Relaxed surfaces of RuO4 (P-43n)

Miller indices refer to the conventional cell with roughly a = 8.5 Å. A slab's termination, or an adsorbate's site, needn't be the most stable one. Unless it was free, the lattice is the bulk crystal's, which may come from another functional.

A (111) slab (96 O and 24 Ru atoms), relaxed in r2SCAN+rVV10 with the first 56 atoms held:
120
Lattice="11.7494 0 0 5.8747 10.1753 0 0 0 28.7388" pbc="T T F"
O 1.56 0.796 11.919
O 4.315 0.784 11.935
O 10.28 0.953 11.919
O 8.913 3.345 11.935
O 11.659 3.328 11.935
O 5.875 3.392 11.853
O 4.396 6.046 11.935
O 5.784 8.427 11.919
O 14.788 8.433 11.935
O 8.802 8.59 11.935
O 10.375 5.99 12.007
O 13.124 5.99 12.007
O 11.749 8.371 12.007
O 7.344 0.837 12.084
O 2.927 3.397 12.084
O 7.353 5.942 12.084
Ru 11.749 6.784 12.568
Ru 7.343 0.848 13.767
Ru 2.937 3.392 13.767
Ru 7.343 5.936 13.767
O 5.965 1.643 14.318
O 8.711 1.649 14.333
O 2.947 1.806 14.333
O 4.315 4.187 14.318
O 13.309 4.176 14.334
O 7.344 4.345 14.318
O 5.965 6.72 14.333
O 8.711 6.737 14.334
O 11.749 6.784 14.252
O 13.228 9.438 14.334
O 11.749 1.587 14.405
O 7.249 9.382 14.405
O 16.249 9.382 14.405
O 10.28 4.228 14.482
O 14.697 6.789 14.482
O 10.271 9.333 14.482
Ru 0 0 14.966
Ru 10.281 4.24 16.165
Ru 14.687 6.784 16.165
Ru 10.281 9.327 16.165
O 0 0 16.65
O 10.271 2.655 16.732
O 8.913 5.041 16.732
O 11.659 5.035 16.716
O 14.677 5.198 16.732
O 13.309 7.579 16.716
O 16.064 7.568 16.732
O 10.28 7.736 16.716
O 8.913 10.128 16.732
O 11.659 10.111 16.732
O 4.5 2.598 16.803
O 7.249 2.598 16.803
O 5.875 4.979 16.803
O 8.802 0.005 16.88
O 1.478 2.55 16.88
O 7.344 7.62 16.88
O 11.803 1.584 7.252
O 13.412 4.259 7.279
O 8.732 6.606 7.279
O 7.22 9.336 7.252
O 16.225 9.43 7.252
O 13.105 9.485 7.279
Ru 0 0 7.815
Ru 13.306 4.271 8.955
Ru 8.795 6.692 8.955
Ru 13.147 9.388 8.955
O 11.888 5.054 9.423
O 10.182 7.528 9.423
O 13.178 7.769 9.423
O 0 0 9.5
O 13.293 2.687 9.527
O 7.43 7.495 9.527
O 14.526 10.168 9.527
O 4.496 2.614 9.598
O 7.238 2.586 9.598
O 5.891 4.975 9.598
O 8.836 5.134 9.589
O 14.635 5.085 9.589
O 11.778 10.132 9.589
O 10.279 2.55 9.686
O 16.151 7.627 9.686
O 8.818 10.174 9.686
Ru 5.875 3.392 10.17
Ru 2.937 -0.001 11.368
Ru 10.282 2.544 11.368
Ru 4.406 7.632 11.368
Ru 5.875 3.392 17.365
Ru 8.824 0.022 18.564
Ru 1.482 2.522 18.564
Ru 7.318 7.631 18.564
O 5.875 3.392 19.048
O 7.45 0.81 19.134
O 10.198 0.828 19.101
O 1.493 0.93 19.101
O 2.851 3.319 19.134
O 7.323 6.047 19.134
O 5.933 8.418 19.101
O 11.858 3.298 19.156
O 10.353 6.025 19.191
O 13.105 5.953 19.191
O 8.677 8.432 19.156
O 11.791 8.373 19.191
O 14.713 8.62 19.156
O 4.471 0.811 19.295
O 8.811 3.466 19.295
O 4.342 5.898 19.295
Ru 11.749 6.784 19.751
Ru 4.484 0.809 20.98
Ru 8.807 3.478 20.98
Ru 4.334 5.888 20.98
O 11.749 6.784 21.428
O 5.85 1.615 21.537
O 4.349 4.302 21.537
O 7.426 4.259 21.537
O 10.171 4.288 21.541
O 14.7 6.664 21.541
O 10.377 9.398 21.541
O 3.103 1.579 21.555
O 8.83 1.898 21.555
O 5.691 6.698 21.555

A (221) slab (128 O and 32 Ru atoms), relaxed in r2SCAN+rVV10 with the first 67 atoms held:
160
Lattice="11.7494 0 0 5.8747 17.6241 0 0 0 27.4029" pbc="T T F"
O 4.396 2.974 11.364
O 7.344 11.77 11.369
Ru 11.749 3.916 11.601
Ru 10.281 8.323 11.601
Ru 7.343 17.135 11.601
O 5.875 0.458 11.836
O 2.837 0.435 11.928
O 11.84 0.419 11.932
O 8.913 9.248 11.928
O 11.659 9.237 11.914
O 14.677 9.399 11.885
O 5.875 9.208 12.013
O 8.822 0.526 12.057
Ru 14.687 14.687 12.293
O 10.271 6.951 12.578
O 13.309 15.596 12.625
O 16.064 15.602 12.606
O 7.344 15.754 12.563
O 4.5 6.916 12.661
O 7.249 6.916 12.661
O 13.228 6.891 12.749
O 10.28 15.686 12.753
Ru 4.406 3.427 12.985
Ru 5.875 7.833 12.985
Ru 7.343 12.239 12.985
O 11.749 4.375 13.221
O 5.784 4.335 13.317
O 3.038 4.352 13.313
O 5.965 13.154 13.299
O 8.711 13.164 13.312
O 14.697 13.315 13.269
O 8.802 4.443 13.441
O 11.749 13.124 13.398
Ru 8.812 0.979 13.678
O 4.406 2.046 13.948
O 7.434 1.895 13.991
O 10.19 1.888 14.01
O 10.375 10.833 14.046
O 13.124 10.833 14.046
O 7.353 10.868 13.962
O 1.469 1.979 14.138
O 4.396 10.807 14.133
Ru 13.218 7.343 14.37
Ru 11.749 11.749 14.37
Ru 10.281 16.155 14.37
O 5.875 8.291 14.606
O 2.837 8.268 14.698
O 11.84 8.252 14.702
O 8.913 17.081 14.697
O 11.659 17.07 14.683
O 14.677 17.232 14.654
O 8.822 8.359 14.826
O 5.875 17.041 14.783
Ru 8.812 4.896 15.063
O 13.218 5.962 15.333
O 10.271 14.784 15.347
O 7.434 5.804 15.394
O 10.19 5.811 15.376
O 7.249 14.749 15.431
O 16.249 14.749 15.431
O 4.406 5.895 15.523
O 13.228 14.724 15.518
Ru 1.469 2.448 15.755
Ru 4.406 11.26 15.755
Ru 5.875 15.666 15.755
O 8.822 3.524 16.039
O 11.749 12.208 15.99
O 10.078 0.012 7.208
O 7.195 8.971 7.169
O 5.855 15.136 7.891
O 2.906 6.195 7.951
O 4.473 12.849 8.505
O 7.22 12.826 8.469
O 10.382 12.828 8.549
O 7.491 3.992 8.575
Ru 10.177 0.5 8.811
Ru 7.263 9.362 8.802
Ru 5.856 13.745 8.835
O 11.579 1.405 9.04
O 8.653 10.261 9.103
O 8.839 1.452 9.182
O 5.906 10.266 9.215
O 5.837 1.406 9.255
O 14.698 10.285 9.283
Ru 2.939 6.748 9.537
O 7.3 7.945 9.713
O 4.321 7.685 9.774
O 13.32 7.682 9.832
O 13.101 16.738 9.848
O 16.077 16.768 9.809
O 10.357 16.729 9.882
O 10.275 7.866 9.984
O 7.348 16.691 9.978
Ru 5.856 0.023 10.21
Ru 7.41 4.443 10.191
Ru 10.337 13.242 10.176
O 6.002 5.332 10.451
O 8.951 14.147 10.487
O 5.879 14.17 10.465
O 11.765 5.282 10.617
O 2.96 5.433 10.586
O 8.752 5.384 10.572
O 11.698 14.158 10.552
O 14.677 14.235 10.673
Ru 14.683 10.759 10.894
O 10.325 11.842 11.113
O 7.394 3.068 11.163
O 4.303 11.68 11.226
O 13.297 11.673 11.187
O 1.362 2.985 11.277
O 10.368 3.01 11.268
O 5.912 3.333 16.149
O 2.834 3.375 16.087
O 11.838 3.36 16.064
O 5.781 12.171 16.098
O 14.787 12.183 16.087
O 8.811 12.313 16.204
Ru 8.806 8.827 16.443
O 1.473 1.082 16.738
O 7.43 9.745 16.747
O 4.401 9.882 16.718
O 7.233 1.01 16.817
O 4.482 1.071 16.794
O 10.18 9.742 16.775
O 10.233 1.007 16.938
O 13.164 9.783 16.925
Ru 5.875 1.959 17.125
Ru 4.448 6.34 17.147
Ru 13.254 15.142 17.15
O 8.799 7.469 17.436
O 5.876 16.12 17.374
O 5.836 7.237 17.453
O 11.724 7.229 17.538
O 3.092 7.269 17.521
O 11.887 16.051 17.529
O 14.629 16.055 17.478
O 8.83 16.281 17.581
Ru 8.806 12.769 17.825
O 10.342 4.932 18.149
O 4.455 4.961 18.11
O 7.431 13.685 18.146
O 13.276 13.75 18.091
O 13.096 4.937 18.205
O 10.183 13.677 18.158
Ru 11.711 5.847 18.503
Ru 13.141 10.238 18.547
Ru 10.205 1.455 18.561
O 5.871 2.422 18.736
O 8.79 11.399 18.8
O 8.822 2.361 18.873
O 11.565 2.382 18.919
O 14.527 11.122 18.903
O 11.782 11.177 18.854
Ru 8.816 16.76 19.196
O 4.328 0.027 19.532
O 1.582 0.078 19.496
O 10.197 0.081 19.527
O 13.099 8.863 19.517
O 11.671 6.294 20.12
O 8.779 15.4 20.186
